Relaxed structures from a DFT study of the bcc Mo(110) / 7.5 Cl atoms per nm² / CsCl-type NiAl(110) junction

They can include metastable forms and reference structures, such as a clean host or a free molecule. Learned potentials proposed many of the starting structures, and made any amorphous part.

One of the parted halves (1 Al, 5 Cl, 45 Mo and 1 Ni atoms), relaxed in r2SCAN with the first 18 atoms held:
52
Lattice="8.3886 0 0 -2.7962 7.9089 0 0 0 37" pbc="T T F"
Mo 0.932 1.318 6.5
Mo 3.728 1.318 6.5
Mo 6.524 1.318 6.5
Mo 0 3.954 6.5
Mo 2.796 3.954 6.5
Mo 5.592 3.954 6.5
Mo -0.932 6.591 6.5
Mo 1.864 6.591 6.5
Mo 4.66 6.591 6.5
Mo 0 0 8.679
Mo 2.796 0 8.679
Mo 5.592 0 8.679
Mo -0.932 2.636 8.679
Mo 1.864 2.636 8.679
Mo 4.66 2.636 8.679
Mo -1.864 5.273 8.679
Mo 0.932 5.273 8.679
Mo 3.728 5.273 8.679
Mo 0.933 1.316 10.869
Mo 3.733 1.316 10.864
Mo 6.518 1.319 10.864
Mo 2.812 3.943 10.86
Mo 5.596 3.948 10.866
Mo -0.003 3.958 10.871
Mo -0.936 6.59 10.862
Mo 1.848 6.601 10.86
Mo 4.655 6.592 10.872
Mo 0.002 0.007 13.047
Mo 1.868 2.634 13.038
Mo 0.941 5.233 13.006
Mo 3.721 5.305 13.005
Mo 2.795 -0.001 13.079
Mo -0.918 2.643 13.083
Mo 4.663 2.639 13.075
Mo 6.521 5.272 13.07
Mo 2.788 7.906 13.068
Mo -0.834 6.519 15.123
Mo 1.818 6.486 15.134
Mo 0.988 1.289 15.221
Mo 3.764 1.281 15.219
Mo 6.569 1.405 15.152
Mo 2.777 3.886 15.162
Mo 5.458 4.028 15.154
Mo 4.692 6.692 15.217
Mo -0.064 3.959 15.251
Ni 2.76 7.774 16.845
Cl 1.4 3.039 17.049
Cl -2.045 7.42 17.043
Cl 6.658 3.13 17.075
Al 3.534 5.463 17.199
Cl 3.954 0.999 17.729
Cl 3.783 4.929 19.218

One of the parted halves (4 Cl and 45 Mo atoms), relaxed in r2SCAN with the first 18 atoms held:
49
Lattice="8.3886 0 0 -2.7962 7.9089 0 0 0 37" pbc="T T F"
Mo 0.932 1.318 6.5
Mo 3.728 1.318 6.5
Mo 6.524 1.318 6.5
Mo 0 3.954 6.5
Mo 2.796 3.954 6.5
Mo 5.592 3.954 6.5
Mo -0.932 6.591 6.5
Mo 1.864 6.591 6.5
Mo 4.66 6.591 6.5
Mo 0 0 8.679
Mo 2.796 0 8.679
Mo 5.592 0 8.679
Mo -0.932 2.636 8.679
Mo 1.864 2.636 8.679
Mo 4.66 2.636 8.679
Mo -1.864 5.273 8.679
Mo 0.932 5.273 8.679
Mo 3.728 5.273 8.679
Mo 0.933 1.319 10.859
Mo 3.724 1.321 10.856
Mo 6.518 1.321 10.866
Mo 0.005 3.952 10.872
Mo 2.797 3.954 10.86
Mo 5.593 3.954 10.861
Mo -0.933 6.59 10.862
Mo 1.859 6.596 10.864
Mo 4.672 6.583 10.866
Mo 8.36 0.001 13.049
Mo 2.813 7.899 13.035
Mo -0.929 2.634 13.064
Mo 1.864 2.639 13.056
Mo 4.669 2.637 13.065
Mo -1.843 5.256 13.078
Mo 0.935 5.274 13.066
Mo 3.718 5.301 13.05
Mo 0.003 7.901 13.065
Mo 3.762 1.293 15.11
Mo 0.985 1.351 15.122
Mo 2.782 3.897 15.123
Mo 5.526 3.987 15.119
Mo 4.719 6.549 15.136
Mo -0.985 6.647 15.122
Mo 6.509 1.307 15.197
Mo 0.035 3.924 15.201
Mo 1.869 6.617 15.196
Cl 2.527 2.176 17.09
Cl 6.731 3.061 17.063
Cl 0.292 5.816 17.058
Cl 3.515 7.403 17.09

One of the parted halves (1 Al, 5 Cl, 45 Mo and 1 Ni atoms), relaxed in r2SCAN with the first 18 atoms held:
52
Lattice="8.3886 0 0 -2.7962 7.9089 0 0 0 37" pbc="T T F"
Mo 0.932 1.318 6.5
Mo 3.728 1.318 6.5
Mo 6.524 1.318 6.5
Mo 0 3.954 6.5
Mo 2.796 3.954 6.5
Mo 5.592 3.954 6.5
Mo -0.932 6.591 6.5
Mo 1.864 6.591 6.5
Mo 4.66 6.591 6.5
Mo 0 0 8.679
Mo 2.796 0 8.679
Mo 5.592 0 8.679
Mo -0.932 2.636 8.679
Mo 1.864 2.636 8.679
Mo 4.66 2.636 8.679
Mo -1.864 5.273 8.679
Mo 0.932 5.273 8.679
Mo 3.728 5.273 8.679
Mo 0.93 1.318 10.86
Mo 3.736 1.318 10.876
Mo 6.522 1.321 10.86
Mo 2.801 3.949 10.861
Mo 0.003 3.957 10.868
Mo 5.58 3.959 10.876
Mo -0.927 6.591 10.86
Mo 1.867 6.59 10.854
Mo 4.652 6.586 10.865
Mo 0.03 0.015 13.043
Mo 7.428 2.669 13.043
Mo 0.915 5.258 13.033
Mo 3.73 5.264 13.049
Mo -0.008 7.903 13.049
Mo 5.58 0.017 13.062
Mo 1.885 2.61 13.061
Mo 4.646 2.634 13.112
Mo 6.516 5.266 13.074
Mo 0.847 1.365 15.103
Mo 0.044 3.916 15.105
Mo 1.851 6.556 15.122
Mo 4.596 6.604 15.115
Mo 6.598 1.337 15.151
Mo 2.716 3.94 15.182
Mo -0.891 6.605 15.197
Mo 3.791 1.194 15.256
Mo 5.555 4.154 15.324
Ni 3.037 7.729 16.981
Cl 2.015 0.48 17.063
Cl -1.047 4.828 17.094
Cl 5.319 2.076 17.191
Al 3.68 5.444 17.242
Cl 2.398 3.757 17.829
Cl 3.602 6.821 19.003

One of the parted halves (30 Al and 30 Ni atoms), relaxed in r2SCAN with the first 24 atoms held:
60
Lattice="8.3886 0 0 -2.7962 7.9089 0 0 0 37" pbc="T T F"
Al 5.624 0.129 26.086
Ni 3.294 0.788 26.086
Al 0.964 1.447 26.086
Ni 7.022 2.106 26.086
Al 4.692 2.765 26.086
Ni 2.362 3.424 26.086
Al 0.032 4.083 26.086
Ni 6.09 4.742 26.086
Al 3.76 5.401 26.086
Ni 1.43 6.06 26.086
Al -0.901 6.719 26.086
Ni 5.158 7.378 26.086
Ni 1.43 0.129 28.141
Al 7.488 0.788 28.141
Ni 5.158 1.447 28.141
Al 2.828 2.106 28.141
Ni 0.498 2.765 28.141
Al 6.556 3.424 28.141
Ni 4.226 4.083 28.141
Al 1.896 4.742 28.141
Ni -0.435 5.401 28.141
Al 5.624 6.06 28.141
Ni 3.294 6.719 28.141
Al 0.964 7.378 28.141
Al 7.489 0.788 19.818
Al 2.829 2.106 19.818
Al 6.557 3.424 19.818
Al 1.897 4.743 19.818
Al 5.625 6.061 19.818
Al 0.965 7.379 19.818
Ni 1.431 0.129 20.039
Ni 5.159 1.447 20.039
Ni 0.499 2.765 20.039
Ni 4.227 4.084 20.039
Ni -0.434 5.401 20.039
Ni 3.295 6.719 20.039
Al 5.625 0.129 21.979
Ni 3.295 0.788 21.993
Al 0.965 1.447 21.979
Ni 7.023 2.106 21.993
Al 4.693 2.765 21.979
Ni 2.363 3.424 21.993
Al 0.032 4.083 21.979
Ni 6.091 4.742 21.993
Al 3.761 5.401 21.979
Ni 1.431 6.061 21.993
Al -0.9 6.72 21.979
Ni 5.159 7.379 21.993
Ni 1.43 0.129 24.03
Al 7.488 0.788 24.036
Ni 5.158 1.447 24.03
Al 2.828 2.106 24.036
Ni 0.498 2.765 24.03
Al 6.556 3.424 24.036
Ni 4.226 4.083 24.03
Al 1.896 4.742 24.036
Ni -0.434 5.401 24.03
Al 5.624 6.06 24.036
Ni 3.294 6.719 24.03
Al 0.964 7.378 24.036

One of the parted halves (4 Cl, 45 Mo and 1 Ni atoms), relaxed in r2SCAN with the first 18 atoms held:
50
Lattice="8.3886 0 0 -2.7962 7.9089 0 0 0 37" pbc="T T F"
Mo 0.932 1.318 6.5
Mo 3.728 1.318 6.5
Mo 6.524 1.318 6.5
Mo 0 3.954 6.5
Mo 2.796 3.954 6.5
Mo 5.592 3.954 6.5
Mo -0.932 6.591 6.5
Mo 1.864 6.591 6.5
Mo 4.66 6.591 6.5
Mo 0 0 8.679
Mo 2.796 0 8.679
Mo 5.592 0 8.679
Mo -0.932 2.636 8.679
Mo 1.864 2.636 8.679
Mo 4.66 2.636 8.679
Mo -1.864 5.273 8.679
Mo 0.932 5.273 8.679
Mo 3.728 5.273 8.679
Mo 0.942 1.31 10.862
Mo 3.731 1.317 10.865
Mo 6.521 1.319 10.855
Mo 2.806 3.947 10.861
Mo -0.007 3.959 10.868
Mo 5.589 3.958 10.861
Mo -0.935 6.596 10.86
Mo 1.862 6.594 10.856
Mo 4.652 6.596 10.88
Mo -0.907 2.639 13.021
Mo 1.863 2.637 13.049
Mo 0.937 5.247 13.022
Mo 2.781 0.007 13.073
Mo 5.583 0.007 13.076
Mo 4.649 2.651 13.073
Mo 3.728 5.274 13.073
Mo 6.499 5.292 13.073
Mo 5.59 7.908 13.073
Mo 6.518 1.368 15.108
Mo 5.656 3.903 15.125
Mo -0.059 3.996 15.11
Mo -0.861 6.546 15.123
Mo 1.818 6.582 15.112
Mo 0.94 1.33 15.187
Mo 3.726 1.321 15.223
Mo 2.784 3.942 15.184
Mo 4.563 6.668 15.284
Ni 5.462 0.095 16.851
Cl 4.375 4.737 17.038
Cl -2.069 7.476 17.039
Cl 1.113 3.167 17.076
Cl 3.891 1.203 17.792

One of the parted halves (31 Al, 1 Cl and 30 Ni atoms), relaxed in r2SCAN with the first 24 atoms held:
62
Lattice="8.3886 0 0 -2.7962 7.9089 0 0 0 37" pbc="T T F"
Al 5.624 0.129 26.086
Ni 3.294 0.788 26.086
Al 0.964 1.447 26.086
Ni 7.022 2.106 26.086
Al 4.692 2.765 26.086
Ni 2.362 3.424 26.086
Al 0.032 4.083 26.086
Ni 6.09 4.742 26.086
Al 3.76 5.401 26.086
Ni 1.43 6.06 26.086
Al -0.901 6.719 26.086
Ni 5.158 7.378 26.086
Ni 1.43 0.129 28.141
Al 7.488 0.788 28.141
Ni 5.158 1.447 28.141
Al 2.828 2.106 28.141
Ni 0.498 2.765 28.141
Al 6.556 3.424 28.141
Ni 4.226 4.083 28.141
Al 1.896 4.742 28.141
Ni -0.435 5.401 28.141
Al 5.624 6.06 28.141
Ni 3.294 6.719 28.141
Al 0.964 7.378 28.141
Cl 3.769 5.406 15.981
Al 3.762 5.402 18.065
Al 7.491 0.779 19.802
Al 2.827 2.115 19.802
Al 6.559 3.43 19.811
Al 0.962 7.373 19.811
Ni 4.222 4.103 19.945
Al 1.83 4.711 19.897
Al 5.692 6.092 19.898
Ni 3.3 6.699 19.945
Ni 5.159 1.447 20.01
Ni 1.445 0.157 20.06
Ni 0.484 2.737 20.06
Ni -0.433 5.401 20.075
Al 5.623 0.131 21.956
Ni 3.299 0.793 21.983
Al 0.964 1.447 22.005
Ni 7.018 2.101 21.983
Al 4.694 2.763 21.956
Ni 2.376 3.422 21.978
Al 0.029 4.079 22.005
Ni 6.08 4.735 21.98
Al 3.761 5.401 21.971
Ni 1.441 6.068 21.98
Al -0.897 6.724 22.005
Ni 5.146 7.381 21.979
Al 7.486 0.786 24.033
Ni 5.158 1.447 24.02
Al 2.831 2.107 24.033
Al 6.553 3.423 24.032
Ni 4.227 4.083 24.025
Al 1.898 4.742 24.03
Al 5.622 6.06 24.03
Ni 3.294 6.72 24.025
Al 0.967 7.38 24.032
Ni 1.433 0.129 24.051
Ni 0.495 2.765 24.051
Ni -0.434 5.401 24.053
